Relaxed surfaces of BePo (F-43m)

Miller indices refer to the conventional cell with roughly a = 5.8 Å. A slab's termination, or an adsorbate's site, needn't be the most stable one. Unless it was free, the lattice is the bulk crystal's, which may come from another functional.

A (110) slab (8 Be and 8 Po atoms), relaxed in r2SCAN+rVV10:
16
Lattice="4.1342 0 0 0 5.8466 0 0 0 28.7696" pbc="T T F"
Po 2.067 1.521 6.972
Be 0 0.359 7.668
Be 2.067 2.836 9.146
Po 0 4.306 9.237
Po 2.067 1.407 11.267
Be 0 5.787 11.307
Be 2.067 2.865 13.338
Po 0 4.324 13.365
Po 2.067 1.4 15.405
Be 0 5.788 15.432
Be 2.067 2.863 17.462
Po 0 4.33 17.502
Po 2.067 1.383 19.533
Be 0 5.759 19.624
Be 2.067 3.282 21.102
Po 0 4.444 21.798

A (110) slab (11 Be and 11 Po atoms), relaxed in r2SCAN+rVV10 with the first 6 atoms held:
22
Lattice="4.1342 0 0 0 5.8466 0 0 0 34.9708" pbc="T T F"
Be 0 0 15.418
Po 2.067 1.462 15.418
Be 2.067 2.923 17.485
Po 0 4.385 17.485
Be 0 0 19.553
Po 2.067 1.462 19.553
Po 2.067 1.556 6.974
Be 0 0.393 7.667
Be 2.067 2.873 9.148
Po 0 4.342 9.236
Po 2.067 1.448 11.271
Be 0 5.827 11.303
Be 2.067 2.911 13.342
Po 0 4.37 13.361
Be 2.067 2.911 21.629
Po 0 4.37 21.61
Po 2.067 1.448 23.699
Be 0 5.827 23.668
Po 0 4.342 25.735
Be 2.067 2.873 25.822
Be 0 0.393 27.304
Po 2.067 1.556 27.997
